Relaxed structures from a DFT study of the gas-phase oxidative addition RhCp(CO) + CH3CH2I → Rh(C2H5)CpI(CO)

They can include metastable forms and fragments. Learned potentials proposed many of the starting structures.

A free molecule (6 C, 5 H, 1 O and 1 Rh atoms, singlet), relaxed in ωB97X-D3(BJ):
13
pbc="F F F"
Rh -0.382 1.162 -0.132
C 0.672 -0.644 -1.017
H 0.766 -0.83 -2.085
C 1.604 -0.012 -0.18
H 2.566 0.4 -0.487
C 1.1 -0.027 1.181
H 1.627 0.373 2.048
C -0.149 -0.666 1.196
H -0.773 -0.87 2.064
C -0.483 -0.943 -0.19
H -1.377 -1.469 -0.527
C -2.062 1.627 -0.744
O -3.111 1.899 -1.126

A free molecule (6 C, 5 H, 1 O and 1 Rh atoms, triplet), relaxed in ωB97X-D3(BJ):
13
pbc="F F F"
Rh -0.372 0.898 0.802
C 0.381 -1.252 0.729
H 0.814 -1.746 1.599
C 1.101 -0.53 -0.264
H 2.179 -0.371 -0.283
C 0.164 -0.058 -1.234
H 0.401 0.523 -2.124
C -1.134 -0.49 -0.839
H -2.061 -0.299 -1.378
C -1.007 -1.223 0.383
H -1.813 -1.722 0.919
C 0.395 2.637 0.881
O 0.953 3.632 0.809

A free molecule (8 C, 10 H, 1 I, 1 O and 1 Rh atoms, singlet), relaxed in ωB97X-D3(BJ):
21
pbc="F F F"
Rh -0.369 0.241 -0.628
C 1.384 -0.884 -0.744
H 1.534 -1.221 -1.778
H 2.18 -0.154 -0.53
C 1.424 -2.06 0.224
H 0.647 -2.807 -0.004
H 2.399 -2.576 0.165
H 1.281 -1.749 1.271
C 0.23 0.957 1.399
H 1.144 0.599 1.871
C -1.049 0.327 1.469
H -1.3 -0.548 2.067
C -1.981 1.14 0.716
H -3.045 0.939 0.592
C -1.261 2.191 0.126
H -1.657 2.943 -0.555
C 0.127 2.066 0.521
H 0.933 2.734 0.225
C -1.174 -1.222 -1.455
O -1.651 -2.118 -1.97
I 0.201 1.202 -2.983

The reactants' complex (8 C, 10 H, 1 I, 1 O and 1 Rh atoms, singlet), relaxed in ωB97X-D3(BJ):
21
pbc="F F F"
Rh -0.274 0.308 1.053
C 1.466 -1.022 0.403
H 1.965 -0.943 -0.563
C 1.865 -0.318 1.604
H 2.704 0.373 1.68
C 0.999 -0.696 2.645
H 1.037 -0.359 3.68
C 0.007 -1.578 2.071
H -0.792 -2.07 2.625
C 0.372 -1.858 0.706
H -0.133 -2.546 0.031
C -1.992 0.782 1.478
O -3.072 1.089 1.732
C -0.292 0.385 -2.734
H -0.467 -0.372 -1.955
H 0.791 0.441 -2.927
H -0.792 0.058 -3.661
C -0.846 1.726 -2.3
H -1.926 1.693 -2.111
H -0.627 2.536 -3.009
I 0.007 2.37 -0.448
